Relaxed structures from a DFT study of the aqueous cleavage of the Ge-O bond of Ge(OH)2F-OGe(OH)3 (a cluster model of GeO2) by HF2⁻; 3 further explicit waters

They can include metastable forms and fragments. Learned potentials proposed many of the starting structures.

The reactants' complex (3 F, 2 Ge, 12 H and 9 O atoms, charge -1, singlet), relaxed in B3LYP-D4 in a continuum of water:
26
pbc="F F F"
O 2.538 -1.072 0.586
Ge 1.071 -0.374 1.265
O 1.229 -0.413 3.019
O 0.827 1.269 0.625
O -0.343 -1.377 0.809
Ge -1.617 -1.118 -0.377
O -1.013 -1.259 -2.033
O -2.62 0.284 -0.093
F -2.634 -2.54 -0.186
F -1.495 1.951 1.436
F -0.775 1.181 -3.133
O 1.814 -1.346 -2.055
O -0.965 0.976 3.812
O 1.318 1.349 -2.022
H 2.4 -1.251 -0.378
H 0.449 0.064 3.42
H -0.071 1.629 0.917
H -1.039 -0.388 -2.501
H -2.189 0.958 0.537
H 1.676 0.434 -2.131
H 0.847 -1.519 -2.102
H 2.227 -1.896 -2.737
H -1.692 0.39 4.071
H -1.237 1.357 2.933
H 0.162 1.3 -2.639
H 1.128 1.411 -1.045

The products' complex (3 F, 2 Ge, 12 H and 9 O atoms, charge -1, singlet), relaxed in B3LYP-D4 in a continuum of water:
26
pbc="F F F"
O -0.375 1.765 0.638
Ge -1.277 0.737 1.779
O -1.858 1.633 3.202
O -2.777 0.27 0.969
O -0.305 -0.604 2.394
Ge -0.866 -0.63 -2.423
O -1.157 -2.136 -1.486
O 0.186 0.679 -1.821
F -1.635 -0.391 -4.011
F 0.54 -1.429 -3.262
F -2.403 0.143 -1.681
O 2.259 1.854 1.191
O 2.481 -0.173 -0.635
O 0.857 -2.127 0.517
H 0.586 1.85 0.897
H -1.163 1.766 3.867
H -2.664 0.219 -0.008
H -1.971 -2.058 -0.961
H -0.171 1.116 -1.007
H 0.122 -1.154 1.675
H 2.444 1.524 2.084
H 2.493 1.109 0.586
H 3.227 -0.327 -1.234
H 1.729 0.136 -1.201
H 0.172 -2.237 -0.177
H 1.525 -1.533 0.106

An intermediate (3 F, 2 Ge, 12 H and 9 O atoms, charge -1, singlet), relaxed in B3LYP-D4 in a continuum of water:
26
pbc="F F F"
O -1.977 0.637 2.55
Ge -1.543 0.843 0.844
O -3.016 1.556 0.162
O -0.118 1.898 0.785
O -1.157 -0.751 0.152
Ge -1.026 -1.137 -1.609
O 0.52 -0.732 -2.444
O -2.43 -1.842 -2.469
F -1.606 0.601 -2.03
F 3.586 0.83 0.456
F -0.435 -2.826 -1.195
O 1.915 0.578 2.16
O 1.528 1.585 -1.301
O 0.764 -1.849 1.83
H -1.21 0.414 3.102
H -2.967 1.48 -0.809
H 0.427 1.797 -0.052
H 1.133 -1.483 -2.396
H 1.332 -2.478 1.36
H 1.546 -0.346 2.085
H 2.886 0.704 1.213
H 1.185 1.149 1.821
H 2.336 1.332 -0.81
H 0.076 -1.585 1.176
H -2.983 -1.132 -2.832
H 1.235 0.758 -1.75

An intermediate (3 F, 2 Ge, 12 H and 9 O atoms, charge -1, singlet), relaxed in B3LYP-D4 in a continuum of water:
26
pbc="F F F"
O -1.488 -1.127 0.649
Ge 0.031 -1.813 -0.023
O 0.584 -3.23 0.899
O -0.372 -2.562 -1.586
O 1.225 -0.534 -0.23
Ge 1.641 0.529 1.294
O 1.121 -0.894 2.403
O -0.161 1.234 1.238
F 2.199 1.877 0.172
F 3.373 -0.093 1.322
F 1.98 1.63 2.742
O -3.011 0.247 -1.167
O 0.744 0.828 -2.473
O -1.043 1.942 -0.984
H -1.245 -0.27 1.074
H 0.932 -2.868 1.737
H -0.723 -1.915 -2.219
H 0.436 -0.605 3.023
H -0.659 1.691 -0.02
H -1.855 1.344 -1.118
H -2.567 -0.406 -0.57
H -3.056 -0.186 -2.034
H 1.489 1.389 -2.735
H 1.06 0.302 -1.686
H -0.293 1.891 1.938
H -0.343 1.6 -1.647

An intermediate (3 F, 2 Ge, 12 H and 9 O atoms, charge -1, singlet), relaxed in B3LYP-D4 in a continuum of water:
26
pbc="F F F"
O -1.559 -1.235 0.737
Ge 0.008 -1.879 0.214
O 0.825 -2.928 1.375
O -0.118 -2.819 -1.259
O 1.061 -0.396 0.016
Ge 1.332 0.875 1.615
O 1.12 -0.594 2.735
O -0.527 1.188 1.51
F 1.639 2.15 0.343
F 3.112 0.47 1.535
F 1.564 2.082 2.965
O -1.07 -1.328 -3.269
O 0.264 0.804 -2.188
O -1.447 2.284 -0.773
H -1.393 -0.327 1.101
H 1.099 -2.32 2.103
H -0.534 -2.307 -2.011
H 0.28 -0.515 3.213
H -1.151 1.913 0.101
H -2.364 1.989 -0.878
H -0.631 -0.492 -2.979
H -2.021 -1.149 -3.212
H 0.883 1.356 -2.69
H 0.855 0.097 -0.843
H -0.835 1.652 2.303
H -0.393 1.427 -1.764

An intermediate (3 F, 2 Ge, 12 H and 9 O atoms, charge -1, singlet), relaxed in B3LYP-D4 in a continuum of water:
26
pbc="F F F"
O 0.264 -2.614 0.774
Ge -0.405 -1.21 1.616
O -2.178 -1.285 1.728
O 0.327 -1.378 3.232
O 0.102 0.303 0.854
Ge -0.856 1.462 -0.251
O 0.639 1.663 -1.356
O -2.445 1.126 0.651
F -1.8 2.514 -1.452
F 0.385 -1.982 -1.772
F -0.419 2.92 0.76
O 2.809 0.009 0.756
O -1.379 -0.147 -1.513
O 2.142 -0.283 -1.751
H 0.315 -2.444 -0.206
H -2.515 -0.429 1.348
H -0.043 -0.747 3.87
H 0.4 2.195 -2.13
H -3.191 1.506 0.164
H -0.694 -0.88 -1.631
H 3.324 0.817 0.903
H 1.516 0.562 -1.672
H 1.462 -1.074 -1.779
H -2.188 -0.58 -1.195
H 1.861 0.267 0.886
H 2.569 -0.291 -0.836

An intermediate (3 F, 2 Ge, 12 H and 9 O atoms, charge -1, singlet), relaxed in B3LYP-D4 in a continuum of water:
26
pbc="F F F"
O 0.266 -2.564 0.676
Ge -0.333 -1.233 1.66
O -2.073 -1.201 1.909
O 0.434 -1.314 3.253
O 0.063 0.343 0.85
Ge -1.086 1.564 -0.363
O 0.341 1.788 -1.454
O -2.527 1.109 0.713
F -2.131 2.616 -1.428
F -0.025 -1.879 -1.796
F -0.632 2.962 0.726
O 2.636 0.521 0.602
O -1.633 -0.068 -1.405
O 2.118 -0.428 -1.877
H 0.159 -2.362 -0.301
H -2.41 -0.348 1.507
H 1.362 -1.599 3.207
H 0.915 1.003 -1.563
H -2.661 1.807 1.373
H -0.94 -0.828 -1.58
H 1.068 0.492 0.769
H 2.556 -0.453 -2.74
H 1.352 -1.063 -1.922
H -2.431 -0.487 -1.043
H 2.654 0.187 -0.327
H 2.955 1.435 0.554
